Relaxed structures from a DFT study of the fcc Ir(111) / Os2Al3-type Ru2Al3(110) junction

They can include metastable forms and reference structures, such as a clean host or a free molecule. Learned potentials proposed many of the starting structures, and made any amorphous part.

The stack (45 Al, 75 Ir and 30 Ru atoms), relaxed in r2SCAN under constraints:
150
Lattice="9.7395 0 0 0.6233 9.7163 0 0 0 33" pbc="T T F"
Ir 8.289 0.467 6.5
Ir 1.188 1.115 6.5
Ir 3.827 1.762 6.5
Ir 6.465 2.41 6.5
Ir 9.104 3.058 6.5
Ir 2.003 3.706 6.5
Ir 4.642 4.353 6.5
Ir 7.281 5.001 6.5
Ir 9.92 5.649 6.5
Ir 2.819 6.297 6.5
Ir 5.458 6.945 6.5
Ir 8.096 7.592 6.5
Ir 0.996 8.24 6.5
Ir 3.634 8.888 6.5
Ir 6.273 9.536 6.5
Ir 4.155 0.244 8.728
Ir 6.794 0.892 8.728
Ir 9.433 1.54 8.728
Ir 2.332 2.187 8.728
Ir 4.971 2.835 8.728
Ir 7.61 3.483 8.728
Ir 0.509 4.131 8.728
Ir 3.148 4.778 8.728
Ir 5.786 5.426 8.728
Ir 8.425 6.074 8.728
Ir 1.324 6.722 8.728
Ir 3.963 7.369 8.728
Ir 6.602 8.017 8.728
Ir 9.241 8.665 8.728
Ir 2.14 9.313 8.728
Ir 0.014 0.018 10.925
Ir 2.665 0.668 10.934
Ir 5.289 1.308 10.935
Ir 7.94 1.966 10.931
Ir 0.833 2.613 10.942
Ir 3.475 3.259 10.937
Ir 6.116 3.91 10.932
Ir 8.754 4.556 10.95
Ir 1.647 5.196 10.935
Ir 4.288 5.844 10.926
Ir 6.931 6.495 10.942
Ir 9.562 7.141 10.935
Ir 2.466 7.792 10.928
Ir 5.105 8.447 10.935
Ir 7.745 9.089 10.937
Ir 1.18 1.095 13.119
Ir 6.442 2.388 13.141
Ir 5.439 6.937 13.12
Ir 8.282 0.459 13.167
Ir 3.801 1.744 13.181
Ir 9.081 3.039 13.197
Ir 1.959 3.675 13.177
Ir 4.634 4.347 13.168
Ir 7.26 4.979 13.197
Ir 9.908 5.637 13.17
Ir 2.789 6.26 13.166
Ir 8.062 7.55 13.178
Ir 0.958 8.213 13.166
Ir 3.601 8.856 13.181
Ir 6.253 9.511 13.182
Ir 1.327 6.725 15.345
Ir 4.121 0.214 15.384
Ir 6.782 0.885 15.355
Ir 9.474 1.512 15.385
Ir 2.31 2.18 15.431
Ir 4.962 2.825 15.355
Ir 7.564 3.443 15.371
Ir 3.132 4.693 15.379
Ir 5.76 5.47 15.387
Ir 3.923 7.326 15.36
Ir 6.59 7.996 15.431
Ir 9.151 8.658 15.379
Ir 2.091 9.276 15.36
Ir 0.451 4.135 15.532
Ir 8.426 6.019 15.532
Al 6.176 2.138 17.541
Al 2.831 8.133 17.551
Ru 1.558 0.89 17.668
Al 8.778 1.636 17.714
Ru 3.722 2.954 17.668
Ru 8.367 4.192 17.711
Al 5.844 4.764 17.714
Al 3.158 5.509 17.689
Ru 0.623 6.062 17.704
Ru 5.257 7.323 17.669
Al 9.972 8.625 17.687
Ru 7.459 9.354 17.668
Al 1.202 3.458 17.812
Al 7.799 6.807 17.813
Al 4.2 0.281 17.876
Ru 5.32 1.334 19.83
Al 7.341 3.229 19.816
Al 1.655 7.03 19.808
Ru 3.683 8.932 19.83
Al 0.645 0.006 19.876
Al 7.73 0.532 19.877
Al 2.669 1.891 19.895
Ru 9.77 2.466 19.864
Al 4.673 3.79 19.877
Ru 2.261 4.567 19.863
Ru 6.734 5.702 19.865
Al 4.318 6.472 19.878
Ru 8.975 7.792 19.863
Al 6.329 8.37 19.894
Al 9.367 5.13 19.955
Al 4.187 0.272 22.017
Ru 1.569 0.856 22.031
Al 8.875 1.62 22.044
Al 6.208 2.167 22.035
Ru 3.773 2.922 22.032
Al 1.147 3.514 22.032
Ru 8.257 4.088 22.033
Al 5.832 4.863 22.044
Al 3.164 5.399 22.044
Ru 0.741 6.173 22.035
Al 7.852 6.749 22.032
Ru 5.226 7.34 22.031
Al 2.79 8.094 22.033
Al 9.863 8.64 22.044
Ru 7.43 9.406 22.032
Al 0.654 0.003 24.196
Al 7.72 0.54 24.196
Ru 5.287 1.304 24.196
Al 2.667 1.891 24.196
Ru 9.787 2.479 24.196
Al 7.355 3.242 24.196
Al 4.681 3.779 24.196
Ru 2.248 4.542 24.196
Al 9.368 5.13 24.196
Ru 6.748 5.717 24.196
Al 4.316 6.481 24.196
Al 1.642 7.018 24.196
Ru 8.949 7.781 24.196
Al 6.329 8.369 24.196
Ru 3.71 8.956 24.196
Al 4.187 0.272 26.365
Ru 1.567 0.859 26.365
Al 8.874 1.623 26.365
Al 6.2 2.16 26.365
Ru 3.768 2.923 26.365
Al 1.148 3.51 26.365
Ru 8.268 4.098 26.365
Al 5.835 4.861 26.365
Al 3.161 5.398 26.365
Ru 0.729 6.162 26.365
Al 7.849 6.749 26.365
Ru 5.229 7.337 26.365
Al 2.797 8.1 26.365
Al 9.862 8.637 26.365
Ru 7.43 9.4 26.365

The stack (45 Al, 75 Ir and 30 Ru atoms), relaxed in r2SCAN under constraints:
150
Lattice="9.7395 0 0 0.6233 9.7163 0 0 0 33" pbc="T T F"
Ir 8.289 0.467 6.5
Ir 1.188 1.115 6.5
Ir 3.827 1.762 6.5
Ir 6.465 2.41 6.5
Ir 9.104 3.058 6.5
Ir 2.003 3.706 6.5
Ir 4.642 4.353 6.5
Ir 7.281 5.001 6.5
Ir 9.92 5.649 6.5
Ir 2.819 6.297 6.5
Ir 5.458 6.945 6.5
Ir 8.096 7.592 6.5
Ir 0.996 8.24 6.5
Ir 3.634 8.888 6.5
Ir 6.273 9.536 6.5
Ir 4.155 0.244 8.728
Ir 6.794 0.892 8.728
Ir 9.433 1.54 8.728
Ir 2.332 2.187 8.728
Ir 4.971 2.835 8.728
Ir 7.61 3.483 8.728
Ir 0.509 4.131 8.728
Ir 3.148 4.778 8.728
Ir 5.786 5.426 8.728
Ir 8.425 6.074 8.728
Ir 1.324 6.722 8.728
Ir 3.963 7.369 8.728
Ir 6.602 8.017 8.728
Ir 9.241 8.665 8.728
Ir 2.14 9.313 8.728
Ir 0.019 0.022 10.932
Ir 2.653 0.66 10.938
Ir 5.295 1.319 10.93
Ir 7.939 1.963 10.932
Ir 0.839 2.613 10.942
Ir 3.482 3.258 10.928
Ir 6.113 3.912 10.936
Ir 8.744 4.55 10.938
Ir 1.65 5.209 10.928
Ir 6.924 6.496 10.941
Ir 9.571 7.143 10.929
Ir 2.472 7.793 10.935
Ir 5.104 8.437 10.941
Ir 7.74 9.085 10.916
Ir 4.29 5.85 10.95
Ir 8.252 0.432 13.121
Ir 1.99 3.694 13.134
Ir 1.154 1.09 13.186
Ir 3.792 1.741 13.156
Ir 6.454 2.399 13.16
Ir 9.078 3.025 13.187
Ir 4.617 4.329 13.189
Ir 7.249 4.983 13.173
Ir 9.897 5.616 13.155
Ir 2.794 6.272 13.191
Ir 5.431 6.919 13.206
Ir 8.078 7.563 13.156
Ir 0.986 8.229 13.159
Ir 3.615 8.856 13.172
Ir 6.243 9.52 13.155
Ir 2.294 2.196 15.33
Ir 4.96 2.774 15.296
Ir 0.512 4.094 15.33
Ir 1.261 6.716 15.297
Ir 6.624 8.04 15.294
Ir 6.754 0.866 15.371
Ir 9.353 1.466 15.424
Ir 9.212 8.629 15.372
Ir 4.128 0.251 15.466
Ir 7.645 3.514 15.453
Ir 5.729 5.407 15.509
Ir 8.428 6.049 15.465
Ir 3.94 7.317 15.505
Ir 2.17 9.346 15.452
Ir 3.12 4.754 15.611
Al 7.208 2.456 17.606
Al 6.942 5.171 17.641
Al 3.779 8.542 17.64
Al 1.085 8.983 17.606
Ru 7.829 0.039 17.654
Al 5.246 0.648 17.745
Ru 2.682 1.234 17.672
Al 0.258 2.072 17.659
Ru 4.75 3.381 17.688
Ru 9.315 4.545 17.671
Al 4.274 5.838 17.692
Ru 1.852 6.469 17.689
Al 8.895 7.14 17.746
Ru 6.217 7.66 17.694
Al 2.194 3.886 17.796
Al 1.692 0.366 19.819
Al 8.769 0.92 19.817
Ru 6.336 1.705 19.817
Ru 1.085 2.847 19.838
Al 8.387 3.611 19.82
Ru 7.762 6.089 19.836
Ru 10.02 8.159 19.817
Al 7.37 8.74 19.836
Ru 4.748 9.301 19.836
Al 3.719 2.271 19.861
Al 5.738 4.175 19.86
Ru 3.318 4.941 19.882
Al 0.678 5.512 19.861
Al 5.338 6.835 19.913
Al 2.708 7.404 19.86
Ru 7.859 0.068 21.994
Al 5.232 0.65 22.005
Ru 2.603 1.232 22.003
Al 0.17 1.99 22.017
Al 7.25 2.54 22.012
Ru 4.819 3.292 22.02
Al 2.193 3.886 22.017
Ru 9.309 4.466 22.003
Al 6.882 5.24 22.025
Al 4.201 5.769 22.046
Ru 1.767 6.544 22.02
Al 8.896 7.126 22.005
Ru 6.284 7.722 22.027
Al 3.844 8.478 22.025
Al 1.173 9.017 22.012
Al 1.698 0.379 24.175
Al 8.764 0.916 24.175
Ru 6.332 1.679 24.175
Al 3.712 2.267 24.175
Ru 1.092 2.854 24.175
Al 8.399 3.618 24.175
Al 5.725 4.155 24.175
Ru 3.293 4.918 24.175
Al 0.673 5.506 24.175
Ru 7.793 6.093 24.175
Al 5.36 6.857 24.175
Al 2.686 7.393 24.175
Ru 9.994 8.157 24.175
Al 7.374 8.744 24.175
Ru 4.754 9.332 24.175
Ru 7.851 0.06 26.343
Al 5.231 0.647 26.343
Ru 2.611 1.235 26.343
Al 0.179 1.998 26.343
Al 7.245 2.535 26.343
Ru 4.812 3.299 26.343
Al 2.192 3.886 26.343
Ru 9.312 4.474 26.343
Al 6.88 5.237 26.343
Al 4.206 5.774 26.343
Ru 1.774 6.537 26.343
Al 8.893 7.125 26.343
Ru 6.273 7.713 26.343
Al 3.841 8.476 26.343
Al 1.167 9.013 26.343

The stack (45 Al, 74 Ir and 30 Ru atoms), relaxed in r2SCAN under constraints:
149
Lattice="9.7395 0 0 0.6233 9.7163 0 0 0 33" pbc="T T F"
Ir 8.289 0.467 6.5
Ir 1.188 1.115 6.5
Ir 3.827 1.762 6.5
Ir 6.465 2.41 6.5
Ir 9.104 3.058 6.5
Ir 2.003 3.706 6.5
Ir 4.642 4.353 6.5
Ir 7.281 5.001 6.5
Ir 9.92 5.649 6.5
Ir 2.819 6.297 6.5
Ir 5.458 6.945 6.5
Ir 8.096 7.592 6.5
Ir 0.996 8.24 6.5
Ir 3.634 8.888 6.5
Ir 6.273 9.536 6.5
Ir 4.155 0.244 8.728
Ir 6.794 0.892 8.728
Ir 9.433 1.54 8.728
Ir 2.332 2.187 8.728
Ir 4.971 2.835 8.728
Ir 7.61 3.483 8.728
Ir 0.509 4.131 8.728
Ir 3.148 4.778 8.728
Ir 5.786 5.426 8.728
Ir 8.425 6.074 8.728
Ir 1.324 6.722 8.728
Ir 3.963 7.369 8.728
Ir 6.602 8.017 8.728
Ir 9.241 8.665 8.728
Ir 2.14 9.313 8.728
Ir 0.021 0.017 10.927
Ir 2.67 0.668 10.936
Ir 5.289 1.306 10.938
Ir 7.941 1.964 10.928
Ir 0.836 2.611 10.944
Ir 3.475 3.261 10.936
Ir 6.114 3.91 10.929
Ir 1.645 5.194 10.933
Ir 4.288 5.851 10.926
Ir 6.928 6.497 10.943
Ir 9.561 7.138 10.932
Ir 2.465 7.791 10.927
Ir 5.105 8.451 10.936
Ir 7.747 9.089 10.937
Ir 8.753 4.555 10.95
Ir 1.203 1.091 13.131
Ir 6.424 2.371 13.147
Ir 5.435 6.96 13.131
Ir 8.283 0.46 13.162
Ir 3.806 1.723 13.2
Ir 9.08 3.036 13.193
Ir 1.962 3.669 13.177
Ir 4.636 4.349 13.162
Ir 7.256 4.979 13.194
Ir 9.913 5.642 13.168
Ir 2.791 6.261 13.162
Ir 8.058 7.553 13.177
Ir 0.959 8.214 13.163
Ir 3.631 8.885 13.217
Ir 6.233 9.517 13.201
Ir 6.788 0.892 15.336
Ir 4.969 2.829 15.336
Ir 1.335 6.732 15.343
Ir 3.925 7.336 15.341
Ir 2.101 9.278 15.34
Ir 9.48 1.509 15.381
Ir 2.335 2.153 15.427
Ir 7.559 3.437 15.361
Ir 3.138 4.692 15.359
Ir 5.758 5.476 15.383
Ir 6.566 8.021 15.426
Ir 9.15 8.662 15.36
Ir 0.455 4.136 15.513
Ir 8.426 6.022 15.512
Al 6.148 2.115 17.514
Al 2.811 8.118 17.523
Ru 1.555 0.88 17.632
Ru 3.699 2.906 17.626
Ru 5.245 7.326 17.632
Ru 7.404 9.337 17.626
Al 4.168 0.258 17.669
Al 8.752 1.627 17.692
Ru 8.355 4.185 17.689
Al 5.827 4.743 17.694
Al 3.131 5.491 17.67
Ru 0.601 6.046 17.685
Al 9.949 8.605 17.671
Al 1.182 3.437 17.793
Al 7.774 6.792 17.793
Al 7.702 0.517 19.841
Ru 5.284 1.304 19.776
Ru 9.749 2.451 19.836
Al 7.32 3.213 19.783
Al 4.653 3.766 19.842
Ru 2.244 4.547 19.831
Ru 6.714 5.686 19.837
Al 4.3 6.462 19.842
Al 1.636 7.016 19.779
Ru 8.95 7.781 19.831
Ru 3.674 8.927 19.782
Al 1.254 9.709 19.841
Al 2.649 1.87 19.864
Al 9.348 5.115 19.93
Al 6.304 8.356 19.864
Al 4.167 0.257 21.979
Ru 1.548 0.843 21.997
Al 8.851 1.605 22.01
Al 6.181 2.145 21.987
Ru 3.751 2.907 21.996
Al 1.127 3.5 22.001
Ru 8.237 4.073 22
Al 5.812 4.844 22.01
Al 3.146 5.387 22.009
Ru 0.722 6.159 21.999
Al 7.832 6.734 22.001
Ru 5.207 7.324 21.997
Al 2.777 8.086 21.987
Al 9.846 8.627 22.009
Ru 7.409 9.389 21.996
Al 7.701 0.527 24.16
Ru 5.268 1.291 24.16
Al 2.649 1.878 24.16
Ru 9.768 2.466 24.16
Al 7.336 3.229 24.16
Al 4.662 3.766 24.16
Ru 2.23 4.529 24.16
Al 9.349 5.117 24.16
Ru 6.73 5.704 24.16
Al 4.297 6.468 24.16
Al 1.623 7.005 24.16
Ru 8.931 7.768 24.16
Al 6.311 8.356 24.16
Ru 3.691 8.943 24.16
Al 1.259 9.707 24.16
Al 4.168 0.259 26.329
Ru 1.548 0.846 26.329
Al 8.855 1.61 26.329
Al 6.181 2.147 26.329
Ru 3.749 2.91 26.329
Al 1.129 3.498 26.329
Ru 8.249 4.085 26.329
Al 5.817 4.848 26.329
Al 3.143 5.385 26.329
Ru 0.71 6.149 26.329
Al 7.83 6.736 26.329
Ru 5.21 7.324 26.329
Al 2.778 8.087 26.329
Al 9.844 8.624 26.329
Ru 7.411 9.387 26.329

The stack (45 Al, 74 Ir and 30 Ru atoms), relaxed in r2SCAN under constraints:
149
Lattice="9.7395 0 0 0.6233 9.7163 0 0 0 33" pbc="T T F"
Ir 8.289 0.467 6.5
Ir 1.188 1.115 6.5
Ir 3.827 1.762 6.5
Ir 6.465 2.41 6.5
Ir 9.104 3.058 6.5
Ir 2.003 3.706 6.5
Ir 4.642 4.353 6.5
Ir 7.281 5.001 6.5
Ir 9.92 5.649 6.5
Ir 2.819 6.297 6.5
Ir 5.458 6.945 6.5
Ir 8.096 7.592 6.5
Ir 0.996 8.24 6.5
Ir 3.634 8.888 6.5
Ir 6.273 9.536 6.5
Ir 4.155 0.244 8.728
Ir 6.794 0.892 8.728
Ir 9.433 1.54 8.728
Ir 2.332 2.187 8.728
Ir 4.971 2.835 8.728
Ir 7.61 3.483 8.728
Ir 0.509 4.131 8.728
Ir 3.148 4.778 8.728
Ir 5.786 5.426 8.728
Ir 8.425 6.074 8.728
Ir 1.324 6.722 8.728
Ir 3.963 7.369 8.728
Ir 6.602 8.017 8.728
Ir 9.241 8.665 8.728
Ir 2.14 9.313 8.728
Ir 0.017 0.017 10.932
Ir 2.655 0.659 10.935
Ir 5.299 1.313 10.935
Ir 7.934 1.962 10.932
Ir 0.837 2.612 10.94
Ir 3.48 3.257 10.92
Ir 6.115 3.918 10.938
Ir 8.742 4.551 10.936
Ir 1.648 5.208 10.919
Ir 6.926 6.504 10.942
Ir 9.566 7.147 10.935
Ir 2.478 7.794 10.937
Ir 5.112 8.439 10.942
Ir 7.738 9.083 10.922
Ir 4.293 5.853 10.952
Ir 8.235 0.416 13.127
Ir 3.791 1.734 13.145
Ir 2.001 3.703 13.117
Ir 9.89 5.616 13.146
Ir 1.154 1.087 13.178
Ir 6.455 2.398 13.165
Ir 9.074 3.026 13.179
Ir 4.621 4.323 13.18
Ir 7.251 5.013 13.165
Ir 2.788 6.277 13.181
Ir 5.458 6.945 13.24
Ir 8.053 7.576 13.199
Ir 0.985 8.23 13.164
Ir 3.645 8.856 13.165
Ir 6.255 9.494 13.199
Ir 2.301 2.203 15.305
Ir 4.954 2.76 15.286
Ir 0.521 4.098 15.305
Ir 1.247 6.713 15.287
Ir 4.157 0.22 15.421
Ir 6.774 0.862 15.364
Ir 9.355 1.467 15.409
Ir 7.635 3.519 15.433
Ir 5.733 5.407 15.42
Ir 8.4 6.079 15.421
Ir 3.939 7.318 15.419
Ir 9.21 8.648 15.363
Ir 2.175 9.338 15.43
Ir 3.137 4.77 15.565
Ru 6.387 7.808 17.383
Al 3.93 8.61 17.55
Ru 7.936 0.132 17.626
Ru 2.776 1.313 17.632
Al 0.371 2.17 17.598
Al 7.347 2.556 17.621
Ru 9.407 4.626 17.633
Al 7.025 5.308 17.55
Al 4.376 5.928 17.581
Al 1.202 9.103 17.62
Al 5.351 0.762 17.663
Ru 4.872 3.475 17.651
Ru 1.961 6.574 17.651
Al 9.024 7.229 17.664
Al 2.299 3.978 17.772
Al 5.514 6.992 19.714
Al 1.822 0.475 19.782
Al 8.895 1.03 19.775
Ru 6.452 1.81 19.778
Al 3.842 2.385 19.801
Ru 1.207 2.954 19.793
Al 8.512 3.726 19.782
Al 5.869 4.302 19.802
Ru 3.454 5.06 19.802
Al 0.808 5.619 19.802
Ru 7.891 6.204 19.755
Al 2.851 7.518 19.801
Ru 10.14 8.26 19.778
Al 7.496 8.851 19.769
Ru 4.879 9.414 19.754
Ru 7.989 0.181 21.943
Al 5.364 0.761 21.947
Ru 2.742 1.345 21.943
Ru 9.44 4.588 21.943
Al 9.024 7.241 21.947
Ru 6.406 7.828 21.935
Al 0.304 2.107 21.964
Al 7.376 2.655 21.957
Ru 4.95 3.416 21.958
Al 2.334 4.01 21.952
Al 7.015 5.359 21.96
Al 4.356 5.905 21.951
Ru 1.909 6.658 21.958
Al 3.979 8.594 21.959
Al 1.304 9.127 21.957
Al 1.835 0.498 24.112
Al 8.901 1.035 24.112
Ru 6.468 1.798 24.112
Al 3.849 2.386 24.112
Ru 1.229 2.973 24.112
Al 8.536 3.737 24.112
Al 5.862 4.274 24.112
Ru 3.43 5.037 24.112
Al 0.81 5.625 24.112
Ru 7.93 6.212 24.112
Al 5.497 6.976 24.112
Al 2.823 7.512 24.112
Ru 10.13 8.276 24.112
Al 7.511 8.863 24.112
Ru 4.891 9.451 24.112
Ru 7.988 0.179 26.28
Al 5.368 0.766 26.28
Ru 2.748 1.354 26.28
Al 0.316 2.117 26.28
Al 7.381 2.654 26.28
Ru 4.949 3.418 26.28
Al 2.329 4.005 26.28
Ru 9.449 4.593 26.28
Al 7.017 5.356 26.28
Al 4.343 5.893 26.28
Ru 1.91 6.656 26.28
Al 9.03 7.244 26.28
Ru 6.41 7.832 26.28
Al 3.978 8.595 26.28
Al 1.304 9.132 26.28

The stack (45 Al, 75 Ir and 30 Ru atoms), relaxed in r2SCAN under constraints:
150
Lattice="9.7395 0 0 0.6233 9.7163 0 0 0 33" pbc="T T F"
Ir 8.289 0.467 6.5
Ir 1.188 1.115 6.5
Ir 3.827 1.762 6.5
Ir 6.465 2.41 6.5
Ir 9.104 3.058 6.5
Ir 2.003 3.706 6.5
Ir 4.642 4.353 6.5
Ir 7.281 5.001 6.5
Ir 9.92 5.649 6.5
Ir 2.819 6.297 6.5
Ir 5.458 6.945 6.5
Ir 8.096 7.592 6.5
Ir 0.996 8.24 6.5
Ir 3.634 8.888 6.5
Ir 6.273 9.536 6.5
Ir 4.155 0.244 8.728
Ir 6.794 0.892 8.728
Ir 9.433 1.54 8.728
Ir 2.332 2.187 8.728
Ir 4.971 2.835 8.728
Ir 7.61 3.483 8.728
Ir 0.509 4.131 8.728
Ir 3.148 4.778 8.728
Ir 5.786 5.426 8.728
Ir 8.425 6.074 8.728
Ir 1.324 6.722 8.728
Ir 3.963 7.369 8.728
Ir 6.602 8.017 8.728
Ir 9.241 8.665 8.728
Ir 2.14 9.313 8.728
Ir 2.646 0.677 10.934
Ir 5.294 1.312 10.947
Ir 7.938 1.961 10.926
Ir 0.846 2.624 10.938
Ir 3.478 3.261 10.94
Ir 6.112 3.908 10.926
Ir 8.757 4.56 10.881
Ir 6.941 6.508 10.938
Ir 2.473 7.798 10.933
Ir 5.114 8.429 10.934
Ir 7.748 9.091 10.942
Ir 0.024 0.006 10.956
Ir 1.657 5.207 10.958
Ir 4.274 5.853 10.956
Ir 9.573 7.151 10.957
Ir 6.442 2.388 13.114
Ir 9.069 3.048 13.11
Ir 4.636 4.344 13.148
Ir 7.27 4.966 13.112
Ir 9.852 5.585 13.088
Ir 3.661 8.913 13.069
Ir 8.279 0.462 13.151
Ir 1.116 1.111 13.168
Ir 3.802 1.717 13.186
Ir 2.006 3.676 13.18
Ir 5.449 6.872 13.167
Ir 8.069 7.596 13.181
Ir 6.226 9.512 13.185
Ir 2.776 6.281 13.293
Ir 0.977 8.195 13.291
Ir 2.835 8.135 15.313
Ir 9.204 1.795 15.371
Ir 3.914 3.127 15.381
Ir 8.576 4.387 15.354
Ir 6.023 5.17 15.369
Ir 0.956 6.373 15.4
Ir 7.639 9.525 15.379
Ir 1.993 1.031 15.631
Ir 5.431 7.747 15.633
Ir 4.606 0.663 15.74
Ir 6.545 2.477 15.728
Ir 1.406 3.787 15.795
Ir 3.465 5.656 15.839
Ir 8.144 6.988 15.799
Ir 10.137 8.922 15.837
Al 4.085 9.307 17.618
Ru 8.136 0.921 17.698
Al 7.588 3.459 17.708
Ru 5.088 4.167 17.7
Ru 9.57 5.317 17.692
Al 0.867 0.178 17.784
Ru 2.955 2.145 17.779
Al 0.41 2.784 17.756
Al 7.077 6.057 17.755
Al 4.506 6.68 17.787
Ru 2.019 7.37 17.75
Ru 6.603 8.639 17.781
Al 5.537 1.536 17.918
Al 2.452 4.731 17.933
Al 9.153 7.972 17.934
Ru 4.386 0.457 19.914
Al 9.048 1.778 19.936
Ru 6.644 2.573 19.929
Ru 1.351 3.699 19.94
Al 8.672 4.475 19.927
Al 6.004 5.023 19.936
Ru 3.588 5.802 19.942
Ru 8.051 6.938 19.94
Al 2.985 8.275 19.905
Ru 10.295 9.035 19.941
Al 1.983 1.25 19.953
Al 4.008 3.136 19.972
Al 0.945 6.362 19.959
Al 5.648 7.726 19.954
Al 7.66 9.624 19.972
Al 0.829 0.164 22.12
Ru 8.138 0.93 22.102
Al 5.512 1.512 22.093
Ru 2.89 2.098 22.108
Al 0.457 2.86 22.118
Al 7.531 3.405 22.117
Ru 5.099 4.169 22.102
Al 2.471 4.754 22.11
Ru 9.587 5.333 22.1
Al 7.158 6.1 22.118
Al 4.49 6.643 22.12
Ru 2.066 7.413 22.095
Al 9.177 7.987 22.109
Ru 6.553 8.575 22.108
Al 4.121 9.34 22.106
Ru 4.415 0.483 24.269
Al 1.982 1.246 24.269
Al 9.048 1.783 24.269
Ru 6.616 2.546 24.269
Al 3.996 3.134 24.269
Ru 1.376 3.721 24.269
Al 8.683 4.485 24.269
Al 6.009 5.022 24.269
Ru 3.577 5.785 24.269
Al 0.957 6.373 24.269
Ru 8.077 6.96 24.269
Al 5.644 7.724 24.269
Al 2.97 8.26 24.269
Ru 10.278 9.024 24.269
Al 7.658 9.611 24.269
Al 0.828 0.163 26.437
Ru 8.135 0.927 26.437
Al 5.515 1.514 26.437
Ru 2.895 2.102 26.437
Al 0.463 2.865 26.437
Al 7.529 3.402 26.437
Ru 5.096 4.166 26.437
Al 2.476 4.753 26.437
Ru 9.596 5.341 26.437
Al 7.164 6.104 26.437
Al 4.49 6.641 26.437
Ru 2.057 7.404 26.437
Al 9.177 7.992 26.437
Ru 6.557 8.58 26.437
Al 4.125 9.343 26.437

One of the parted halves (75 Ir atoms), relaxed in r2SCAN with the first 30 atoms held:
75
Lattice="9.7395 0 0 0.6233 9.7163 0 0 0 33" pbc="T T F"
Ir 8.289 0.467 6.5
Ir 1.188 1.115 6.5
Ir 3.827 1.762 6.5
Ir 6.465 2.41 6.5
Ir 9.104 3.058 6.5
Ir 2.003 3.706 6.5
Ir 4.642 4.353 6.5
Ir 7.281 5.001 6.5
Ir 9.92 5.649 6.5
Ir 2.819 6.297 6.5
Ir 5.458 6.945 6.5
Ir 8.096 7.592 6.5
Ir 0.996 8.24 6.5
Ir 3.634 8.888 6.5
Ir 6.273 9.536 6.5
Ir 4.155 0.244 8.728
Ir 6.794 0.892 8.728
Ir 9.433 1.54 8.728
Ir 2.332 2.187 8.728
Ir 4.971 2.835 8.728
Ir 7.61 3.483 8.728
Ir 0.509 4.131 8.728
Ir 3.148 4.778 8.728
Ir 5.786 5.426 8.728
Ir 8.425 6.074 8.728
Ir 1.324 6.722 8.728
Ir 3.963 7.369 8.728
Ir 6.602 8.017 8.728
Ir 9.241 8.665 8.728
Ir 2.14 9.313 8.728
Ir 0.021 0.019 10.945
Ir 2.66 0.667 10.945
Ir 5.299 1.314 10.945
Ir 7.938 1.962 10.945
Ir 0.837 2.61 10.945
Ir 3.476 3.258 10.945
Ir 6.114 3.905 10.945
Ir 8.753 4.553 10.945
Ir 1.652 5.201 10.945
Ir 4.291 5.849 10.945
Ir 6.93 6.497 10.945
Ir 9.569 7.144 10.945
Ir 2.468 7.792 10.945
Ir 5.106 8.44 10.945
Ir 7.745 9.087 10.945
Ir 8.267 0.443 13.17
Ir 1.166 1.091 13.17
Ir 3.805 1.739 13.17
Ir 6.443 2.386 13.169
Ir 9.082 3.034 13.17
Ir 1.981 3.681 13.169
Ir 4.62 4.329 13.17
Ir 7.259 4.977 13.169
Ir 9.897 5.625 13.169
Ir 2.796 6.272 13.17
Ir 5.436 6.92 13.17
Ir 8.074 7.568 13.17
Ir 0.973 8.216 13.17
Ir 3.612 8.863 13.169
Ir 6.251 9.511 13.17
Ir 4.131 0.217 15.352
Ir 6.77 0.865 15.351
Ir 9.409 1.513 15.352
Ir 2.309 2.161 15.352
Ir 4.947 2.808 15.352
Ir 7.585 3.456 15.351
Ir 0.485 4.104 15.351
Ir 3.123 4.751 15.352
Ir 5.763 5.4 15.352
Ir 8.401 6.047 15.351
Ir 1.3 6.695 15.352
Ir 3.939 7.342 15.351
Ir 6.577 7.99 15.352
Ir 9.217 8.639 15.352
Ir 2.116 9.285 15.352

One of the parted halves (45 Al and 30 Ru atoms), relaxed in r2SCAN with the first 30 atoms held:
75
Lattice="9.7395 0 0 0.6233 9.7163 0 0 0 33" pbc="T T F"
Al 0.654 0.003 24.196
Al 7.72 0.54 24.196
Ru 5.287 1.304 24.196
Al 2.667 1.891 24.196
Ru 9.787 2.479 24.196
Al 7.355 3.242 24.196
Al 4.681 3.779 24.196
Ru 2.248 4.542 24.196
Al 9.368 5.13 24.196
Ru 6.748 5.717 24.196
Al 4.316 6.481 24.196
Al 1.642 7.018 24.196
Ru 8.949 7.781 24.196
Al 6.329 8.369 24.196
Ru 3.71 8.956 24.196
Al 4.187 0.272 26.365
Ru 1.567 0.859 26.365
Al 8.874 1.623 26.365
Al 6.2 2.16 26.365
Ru 3.768 2.923 26.365
Al 1.148 3.51 26.365
Ru 8.268 4.098 26.365
Al 5.835 4.861 26.365
Al 3.161 5.398 26.365
Ru 0.729 6.162 26.365
Al 7.849 6.749 26.365
Ru 5.229 7.337 26.365
Al 2.797 8.1 26.365
Al 9.862 8.637 26.365
Ru 7.43 9.4 26.365
Al 8.831 1.587 17.634
Al 6.24 2.202 17.633
Al 5.793 4.827 17.633
Al 3.202 5.44 17.634
Al 2.753 8.066 17.634
Al 9.902 8.679 17.633
Ru 1.579 0.875 17.744
Ru 3.753 2.914 17.744
Ru 8.277 4.112 17.742
Ru 0.717 6.155 17.744
Ru 5.239 7.351 17.743
Ru 7.417 9.394 17.742
Al 4.188 0.273 17.802
Al 1.144 3.517 17.801
Al 7.847 6.753 17.801
Al 0.648 0.001 19.857
Al 7.724 0.548 19.856
Ru 5.305 1.324 19.878
Al 2.667 1.894 19.868
Ru 9.767 2.464 19.878
Al 7.349 3.24 19.856
Al 4.685 3.787 19.856
Ru 2.267 4.563 19.878
Al 9.367 5.133 19.867
Ru 6.728 5.702 19.878
Al 4.31 6.479 19.856
Al 1.646 7.025 19.857
Ru 8.967 7.802 19.878
Al 6.329 8.371 19.867
Ru 3.69 8.941 19.878
Al 4.186 0.273 22.022
Ru 1.562 0.856 22.035
Al 8.871 1.622 22.037
Al 6.203 2.163 22.037
Ru 3.772 2.929 22.034
Al 1.148 3.512 22.022
Ru 8.263 4.095 22.034
Al 5.833 4.861 22.037
Al 3.163 5.402 22.038
Ru 0.733 6.167 22.034
Al 7.848 6.751 22.022
Ru 5.224 7.334 22.034
Al 2.794 8.1 22.038
Al 9.864 8.641 22.038
Ru 7.434 9.406 22.034
